Relaxed structures: amorphous Ti35W27Ta24Nb14 oxide

A learned potential made each cell by melting and quenching, and DFT then relaxed it at 0 K.

A cell of the glass, with its volume free (Nb4O69Ta6Ti10W8), relaxed in r2SCAN+rVV10:
97
Lattice="11.099 0 0 0 11.099 0 0 0 11.099" pbc="T T T"
O 5.202 10.162 0.023
O 7.354 2.403 0.059
O 5.674 4.9 0.212
O 5.126 7.386 0.216
O 9.612 0.563 0.336
O 3.734 1.229 0.332
O 0.345 7.134 0.277
Nb 10.789 5.547 0.699
W 6.39 8.492 0.83
O 10.192 3.32 1.188
O 2.002 9.022 1.246
O 7.999 9.973 1.279
O 1.21 4.683 1.446
O 7.51 7.183 1.418
Ti 8.428 2.76 1.493
O 1.927 1.989 1.893
Ti 5.649 4.561 1.94
O 10.75 9.582 1.998
O 5.136 2.832 2.145
O 7.635 4.278 2.149
O 9.632 5.981 2.074
W 9.481 10.976 2.248
O 3.895 5.33 2.253
Nb 3.726 1.586 2.37
O 8.179 1.328 2.509
Ti 0.471 2.872 2.488
O 5.708 8.928 2.454
O 10.763 1.062 2.649
O 4.316 11.001 2.75
O 1.167 6.966 3.022
Ta 1.384 8.92 3.033
Nb 2.257 5.429 3.054
W 8.031 6.202 3.112
O 6.276 5.825 3.335
O 1.566 3.827 3.712
O 3.133 8.659 3.744
O 1.643 10.812 3.843
O 10.256 3.109 3.928
O 8.169 7.815 3.934
O 8.996 10.323 3.901
Ti 4.687 9.578 3.954
O 3.533 2.042 4.201
O 8.843 5.445 4.548
O 0.29 8.98 4.758
O 6.426 10.027 4.848
O 2.856 5.696 4.946
O 5.198 7.623 5.002
Ta 8.004 9.314 5.223
O 7.849 3.277 5.343
O 4.101 10.72 5.38
Ta 9.662 3.864 5.45
W 0.991 10.568 5.55
O 0.202 5.098 5.668
O 10.554 0.343 5.798
Ti 3.667 1.269 5.807
O 5.911 5.211 6.245
O 1.93 0.986 6.258
O 5.167 2.292 6.419
W 1.843 5.243 6.386
W 5.715 7.07 6.583
O 7.33 7.853 6.572
Nb 6.537 3.414 6.705
O 8.642 10.232 6.727
O 1.806 9.494 6.827
O 10.307 2.698 6.918
O 2.788 3.763 6.929
O 2.054 6.776 7.25
Ti 9.388 0.702 7.344
O 7.807 1.829 7.348
O 4.465 8.16 7.383
O 9.168 4.822 7.475
O 0.842 4.626 8.132
Ta 2.676 8.467 8.263
O 10.731 0.357 8.505
O 5.661 6.247 8.532
O 6.576 3.587 8.605
W 10.277 3.973 8.583
Ti 2.441 3.16 8.79
O 3.265 1.633 8.866
O 3.448 10.068 9.059
O 8.242 0.219 9.152
O 5.73 0.956 9.26
Ta 7.375 1.972 9.33
O 9.34 2.568 9.396
O 1.188 8.665 9.362
O 0.755 2.697 9.623
O 3.464 4.393 9.649
O 3.278 7.158 9.579
Ta 4.623 5.907 9.977
W 4.31 0.21 10.092
Ti 11.011 1.069 10.146
O 10.059 5.044 10.075
O 7.204 8.822 10.267
O 9.987 9.159 10.42
Ti 8.536 10.079 10.531
O 1.047 10.998 10.776
Ti 0.668 9.125 11.024

A cell of the glass, with its volume free (Nb4O71Ta8Ti10W7), relaxed in r2SCAN+rVV10:
100
Lattice="11.6639 0 0 0 11.6639 0 0 0 11.6639" pbc="T T T"
Ta 7.686 0.116 0.431
O 3.958 0.348 0.383
O 4.472 5.301 0.37
O 9.277 6.69 0.396
W 1.217 7.713 0.362
O 5.043 2.838 0.514
O 6.28 10.393 0.607
O 7.887 1.937 0.868
Ti 0.786 3.286 1.128
O 6.494 6.851 1.25
O 2.824 3.025 1.325
O 2.556 6.958 1.251
Ti 4.699 6.999 1.302
O 0.234 8.562 1.479
O 0.426 1.657 1.662
W 3.848 1.487 1.764
O 8.212 11.267 2.231
O 4.494 8.51 2.438
O 0.421 4.415 2.481
O 2.577 0.799 2.768
O 5.222 1.578 2.898
O 4.566 5.773 3.01
O 10.483 0.248 3.437
Ti 0.528 0.904 3.416
W 8.726 11.491 4.006
O 0.63 2.424 4.318
Ta 4.459 8.73 4.251
Ta 0.506 4.425 4.359
O 2.391 4.865 4.383
O 6.931 0.374 4.487
O 11.539 6.237 4.499
O 7.477 3.032 4.615
O 8.532 6.978 4.606
W 4.18 5.345 4.671
O 8.853 9.928 4.655
O 3.622 10.313 4.666
O 4.804 3.642 4.756
O 10.219 3.933 4.819
O 1.215 11.465 4.807
O 6.221 8.702 4.853
Ta 5.846 1.895 4.953
O 3.582 7.276 4.97
O 4.12 1.113 5.45
O 9.164 1.06 5.429
O 5.875 5.946 5.433
Nb 10.154 6.996 5.556
Ta 8.98 2.906 5.717
Ti 7.008 7.283 5.72
Ta 2.734 11.575 5.858
O 10.747 8.596 6.212
O 0.988 4.039 6.386
O 6.286 2.03 6.762
O 3.556 5.419 6.77
O 1.75 1.279 7.041
O 10.581 5.765 6.957
O 8.492 7.004 7.012
O 10.577 2.363 7.137
O 8.347 3.959 7.231
O 2.88 10.322 7.266
W 0.629 2.652 7.426
O 6.322 7.901 7.487
O 8.625 9.698 7.662
Ti 10.573 9.206 8.009
Nb 9.1 5.398 8.134
O 8.106 1.003 8.425
W 3.102 6.028 8.37
O 0.744 9.016 8.427
O 4.715 0.813 8.589
Ti 6.369 1.655 8.603
O 3.359 7.803 8.599
Nb 7.728 8.231 8.64
O 1.416 5.747 8.713
O 10.494 10.924 8.675
O 9.739 7.968 9.04
Ta 2.377 9.626 9.007
Ti 8.726 11.124 9.019
O 0.83 3.203 9.103
O 7.833 6.158 9.341
O 10.235 4.754 9.423
O 6.998 10.04 9.398
O 6.344 3.173 9.543
O 3.914 4.941 9.585
O 2.113 11.454 9.584
O 4.245 10.209 9.883
Ti 3.714 0.502 10.031
O 3.384 2.36 10.284
Ti 0.162 4.752 10.288
O 7.018 7.995 10.534
O 6.498 0.914 10.692
O 1.926 8.892 10.83
Ta 5.706 9.43 10.813
O 8.984 11.244 10.928
O 0.255 6.442 11.113
W 3.642 3.917 11.255
O 1.896 4.424 11.343
Ti 6.738 2.822 11.37
O 4.613 8.03 11.44
O 11.186 3.672 11.549
Nb 7.711 6.309 11.505
O 7.51 4.432 11.596

A cell of the glass, with its volume free (Nb4O69Ta6Ti10W8), relaxed in r2SCAN+rVV10:
97
Lattice="11.2899 0 0 0 11.2899 0 0 0 11.2899" pbc="T T T"
W 10.832 2.878 0.415
O 0.011 6.726 0.415
O 1.057 2.004 0.62
Nb 9.631 5.984 0.867
W 2.224 9.932 1.019
O 9.687 1.862 1.248
O 6.013 4.385 1.186
Ti 1.944 6.476 1.243
O 9.517 8.168 1.182
O 11.15 4.376 1.472
Ta 7.634 1.381 1.637
O 2.491 8.12 1.58
O 3.349 5.354 1.664
O 8.492 10.964 1.824
O 3.426 1.552 1.893
O 3.943 10.141 1.993
O 5.946 0.755 2.14
O 1.103 10.629 2.095
O 6.838 8.716 2.294
Ti 8.534 9.255 2.327
O 8.963 5.638 2.514
Ta 4.983 5.146 2.617
O 7.719 2.888 2.714
O 1.012 6.098 2.889
W 4.224 0.404 2.966
O 4.821 6.97 3.115
O 1.705 3.258 3.227
W 0.553 4.462 3.579
Ti 5.668 8.476 3.678
O 10.165 3.69 3.804
O 4.466 3.89 3.86
O 6.658 5.253 3.874
Ta 8.327 4.219 4.03
O 9.232 9.338 4.019
O 5.406 10.296 4.124
O 2.892 11.204 4.212
O 4.973 1.437 4.461
O 6.858 7.747 4.808
O 3.443 8.537 5.076
O 7.914 2.801 5.231
O 0.755 4.769 5.34
O 0.558 9.934 5.28
Ti 4.865 3.092 5.511
Nb 10.027 10.151 5.514
O 8.474 5.397 5.61
Ti 5.533 0.053 5.712
O 9.672 0.681 5.688
Ta 2.491 10.071 5.774
Ta 6.755 6.159 5.91
O 7.321 10.994 5.886
O 3.167 2.981 6.003
O 2.928 5.839 5.983
O 5.665 4.637 6.216
O 10.661 7.297 6.269
Ta 7.979 1.407 6.565
O 6.026 1.776 6.646
O 5.235 7.4 6.609
O 4.199 10.617 6.632
Ti 1.948 4.151 6.699
W 3.449 7.332 6.762
O 1.799 0.296 6.923
O 2.176 8.661 7.194
O 9.476 9.536 7.163
O 0.662 2.967 7.304
O 9.041 2.735 7.621
O 7.295 6.573 7.806
O 1.074 5.737 7.938
W 10.879 6.674 7.853
Nb 0.913 1.302 8.139
O 3.036 4.171 8.228
O 9.631 5.407 8.317
O 8.086 0.514 8.355
O 10.781 0.183 8.537
O 3.53 6.677 8.465
Ti 9.196 10.488 8.766
Nb 9.052 3.773 9.102
O 10.69 7.932 9.155
O 7.773 9.066 9.168
O 7.273 3.932 9.448
W 7.23 7.412 9.445
O 2.17 1.557 9.462
W 3.239 5.154 9.745
O 10.619 2.66 9.846
O 5.655 7.568 10.081
O 4.951 4.94 10.153
O 9.726 10.076 10.536
O 2.306 6.432 10.681
O 8.325 6.648 10.728
O 4.659 2.319 10.812
O 2.522 3.815 10.769
Ti 6.034 3.465 10.89
Ti 10.674 8.643 10.929
O 1.051 9.274 10.994
Ti 2.908 1.884 11.122
O 9.42 4.347 11.087
O 2.874 11.238 11.228
O 7.286 2.057 11.251

A cell of the glass, with its volume free (Nb4O74Ta8Ti10W8), relaxed in r2SCAN+rVV10:
104
Lattice="11.1575 0 0 0 11.1575 0 0 0 11.1575" pbc="T T T"
O 3.989 4.447 0.067
O 2.478 6.584 0.075
O 5.855 10.733 0.193
O 5.903 2.368 0.318
O 5.709 7.119 0.543
O 8.425 0.343 0.606
W 4.029 2.346 0.661
O 10.148 4.085 0.781
O 8.542 6.745 0.768
O 3.739 8.724 1.059
Ta 5.61 9.025 1.105
O 0.489 7.774 1.341
O 3.813 0.742 1.435
Ta 5.347 5.318 1.409
O 2.37 2.818 1.483
Ta 10.159 6.255 1.543
Ta 0.65 3.5 1.647
Ta 2.493 7.474 1.75
O 10.807 1.867 1.984
O 4.798 3.504 2.234
O 0.868 5.331 2.2
O 3.94 6.299 2.241
Ti 9.153 0.88 2.345
O 10.149 10.374 2.262
O 6.865 8.601 2.452
O 8.257 2.575 2.587
O 6.691 5.328 2.672
Ti 0.005 9.01 2.737
O 9.362 5.1 2.813
O 2.046 9.22 2.853
O 4.994 10.06 2.9
O 1.59 0.565 3.124
O 9.928 7.558 3.059
Ti 3.512 0.019 3.241
O 7.581 0.162 3.242
Ta 7.954 4.085 3.626
O 0.711 3.343 3.74
O 1.916 7.021 3.694
Nb 6.815 9.856 3.921
O 3.109 4.355 4.039
O 4.159 1.447 4.083
W 0.455 1.531 4.086
O 9.932 0.949 4.197
Ti 4.555 3.243 4.192
Ti 1.577 5.275 4.294
O 6.271 3.579 4.53
O 0.202 8.79 4.599
O 8.284 8.988 4.608
W 2.301 8.66 4.888
O 2.976 10.349 4.887
O 10.98 5.608 4.96
O 8.49 6.232 5.069
O 8.963 3.649 5.181
Nb 9.6 7.709 5.171
O 3.804 7.851 5.165
O 5.91 10.271 5.648
O 1.052 1.207 5.717
O 2.17 5.694 6.027
O 4.113 3.599 6.334
Nb 9.907 4.844 6.334
O 5.487 5.891 6.348
O 1.654 8.632 6.625
O 9.727 9.315 6.556
O 11.051 3.283 6.683
Ti 3.687 5.557 6.904
O 10.182 6.886 6.896
O 7.329 7.993 6.873
O 9.908 0.881 7.32
O 8.16 5.08 7.34
W 5.224 10.567 7.323
W 6.894 6.396 7.367
O 4.801 1.13 7.482
W 0.467 1.746 7.645
O 3.777 9.659 7.625
O 2.221 2.213 7.827
Ti 3.988 2.843 7.941
O 3.653 7.127 7.981
Nb 10.226 10.255 7.971
O 0.854 11.113 8.136
O 10.566 5.015 8.342
W 2.194 8.165 8.421
O 3.294 4.603 8.516
O 5.712 3.491 8.638
O 6.359 10.216 8.638
O 0.113 8.644 8.736
O 1.418 6.552 8.943
Ti 10.499 6.938 8.855
O 6.202 6.53 9.019
O 8.719 7.143 9.249
O 11.069 2.416 9.269
O 8.948 10.234 9.399
O 7.248 1.302 9.565
O 8.657 3.582 9.761
O 2.559 9.077 9.82
Ta 10.445 4.116 10.005
O 3.624 2.112 10.119
Ta 6.811 3.255 10.065
Ti 2.57 5.144 10.206
W 7.478 10.87 10.372
Ti 7.374 7.023 10.544
O 10.63 6.054 10.619
O 1.215 4.035 10.796
O 7.179 8.864 10.837
O 6.68 4.912 11.056

A cell of the glass, with its volume free (Nb4O69Ta6Ti10W8), relaxed in r2SCAN+rVV10:
97
Lattice="11.1594 0 0 0 11.1594 0 0 0 11.1594" pbc="T T T"
O 4.065 0.944 0.08
W 3.242 10.496 0.06
O 1.447 1.875 0.246
O 9.977 3.615 0.218
W 0.861 8.148 0.167
O 2.284 4.301 0.329
O 7.294 4.473 0.342
Ti 6.876 6.366 0.558
Ta 3.363 2.766 0.726
O 2.323 7.416 0.723
O 1.475 9.951 0.658
O 8.169 10.098 0.743
Ta 8.355 3.193 1.032
O 10.327 0.426 1.192
O 5.485 7.22 1.278
Ti 8.983 8.338 1.471
O 3.911 9.694 1.557
O 10.817 8.108 1.673
Ti 0.785 1.035 1.898
O 0.224 4.945 1.852
O 7.199 1.841 1.999
O 8.266 6.59 2.01
O 2.69 1.337 2.164
O 4.085 3.414 2.355
Ti 4.306 7.993 2.431
O 8.976 3.897 2.719
O 0.196 2.404 2.883
O 6.48 4.938 2.862
O 8.341 8.948 3.042
O 4.922 0.516 3.164
O 2.407 8.077 3.168
O 3.941 6.181 3.293
O 1.265 10.906 3.259
W 6.587 1.129 3.547
Ta 10.988 4.21 3.514
Ti 4.836 4.617 3.539
O 5.454 8.657 3.555
W 8.057 5.538 3.842
Nb 3.091 0.404 3.859
O 8.633 1.528 4.189
O 1.448 4.873 4.215
O 9.879 5.71 4.157
Ti 2.253 6.514 4.343
Ti 1.383 9.175 4.26
Ti 7.15 8.914 4.426
O 7.051 10.813 4.428
O 6.171 2.428 4.619
O 7.384 7.01 4.571
O 10.707 9.577 4.691
O 2.908 9.982 4.893
O 2.889 1.626 5.136
O 1.033 7.583 5.124
O 7.657 4.478 5.215
O 4.951 4.447 5.343
O 10.471 3.226 5.353
W 9.29 1.938 5.758
O 3.17 6.336 5.934
O 8.41 9.131 5.877
O 5.824 9.079 6.085
Ti 6.165 3.546 6.403
Nb 10.09 9.622 6.383
O 9.888 0.395 6.543
O 7.92 2.448 6.738
O 2.427 3.691 6.804
O 4.948 2.231 6.929
O 5.768 6.518 7.026
O 0.886 9.636 7.093
Nb 3.176 1.75 7.243
W 2.551 5.366 7.356
O 3.391 11.046 7.44
O 1.116 1.46 7.503
W 5.467 8.127 7.505
O 0.993 5.943 7.758
O 3.618 8.275 7.783
O 9.734 8.319 7.955
O 6.221 4.133 8.112
Ta 2.302 9.642 8.277
O 6.791 8.506 8.716
O 3.608 5.353 8.846
O 2.972 2.227 9.066
O 8.441 10.553 9.234
Ta 1.008 1.726 9.334
Nb 8.666 8.716 9.376
O 0.546 3.583 9.467
Ti 5.217 4.668 9.513
O 1.37 8.505 9.57
O 2.012 11.034 9.65
O 10.591 0.728 9.764
O 4.016 9.521 9.998
O 5.971 6.143 10.097
O 0.094 6.428 10.681
O 10.097 9.175 10.666
O 4.775 3.468 10.838
W 9.202 0.088 10.919
O 8.26 1.625 10.921
O 8.097 7.571 10.945
Ta 0.445 4.643 11.092

A cell of the glass, with its volume free (Nb4O71Ta8Ti10W7), relaxed in r2SCAN+rVV10:
100
Lattice="11.3866 0 0 0 11.3866 0 0 0 11.3866" pbc="T T T"
O 7.965 10.753 0.025
O 8.304 4.664 0.124
O 8.518 7.732 0.246
Ta 5.054 8.47 0.228
O 4.828 10.534 0.247
O 11.206 2.44 0.314
O 10.884 5.256 0.327
O 5.994 6.791 0.516
Ta 0.96 0.762 0.666
Nb 7.701 6.175 1.029
O 1.513 6.546 1.081
O 1.738 10.371 1.219
Ta 2.073 8.542 1.261
Ta 6.351 11.149 1.397
O 4.754 1.299 1.59
O 3.442 4.425 1.629
O 6.449 9.191 1.66
O 2.007 2.194 1.822
O 3.987 8.628 1.921
O 11.377 8.285 2.037
Ti 11.271 6.157 2.176
O 9.378 5.939 2.315
O 0.016 0.572 2.415
O 7.454 0.862 2.53
O 0.449 4.554 2.677
O 6.995 5.737 2.721
Ta 2.153 3.668 2.949
O 5.313 10.8 3.103
O 2.019 8.296 3.274
Nb 4.203 1.209 3.372
Ti 5.357 8.923 3.432
Ti 8.404 5.268 3.818
O 4.718 7.054 3.79
Ti 0.024 8.63 3.816
O 2.814 0.081 3.863
O 2.455 5.567 3.894
O 3.515 2.885 4.017
O 9.633 9.199 3.983
O 9.53 1.332 4.056
O 0.908 2.398 4.145
O 7.676 3.542 4.065
O 11.154 6.834 4.079
W 11.277 0.947 4.192
Ta 7.577 1.731 4.239
O 6.872 8.713 4.36
O 5.691 1.523 4.492
W 3.091 7.115 4.539
O 0.501 10.559 4.606
O 10.006 4.579 4.848
O 3.981 9.186 4.784
O 8.485 6.605 5.023
Ti 2.414 10.093 5.092
Ti 8.499 8.574 5.187
O 1.668 8.361 5.571
W 10.439 5.997 5.903
O 7.745 1.13 6.053
O 11.012 1.328 6.137
O 3.364 6.583 6.222
O 10.099 7.926 6.345
O 0.736 6.01 6.525
O 8.155 9.857 6.484
O 2.652 11.048 6.623
O 5.438 10.595 7.071
Nb 7.135 11.2 7.281
O 9.598 5.732 7.433
Ti 2.021 7.354 7.478
W 11.03 1.085 7.941
O 3.473 8.526 7.877
O 11.377 10.747 7.995
Ta 3.617 10.361 8.073
O 0.574 8.335 8.165
Ti 10.068 7.64 8.281
O 6.926 1.391 8.679
O 0.958 1.928 8.653
O 8.202 7.706 8.684
O 9.472 1.221 8.878
O 2.06 6.392 9.02
O 7.891 10.595 9.002
O 4.487 0.246 9.234
O 2.205 10.302 9.337
O 10.273 3.791 9.442
O 10.717 6.482 9.552
O 10.001 9.108 9.583
Ti 0.5 9.747 9.63
W 7.877 0.866 10.128
O 6.199 8.837 10.111
Nb 8.126 8.849 10.129
O 4.294 5.582 10.511
Ta 0.907 6.348 10.511
O 4.343 2.817 10.554
O 1.761 4.457 10.651
O 11.363 11.205 10.753
Ti 4.309 0.918 10.864
O 0.85 8.311 10.886
O 2.517 0.979 11.037
O 8.704 2.203 11.081
W 9.995 3.671 11.103
O 3.301 8.155 11.07
O 6.348 1.135 11.18
W 3.471 4.256 11.185
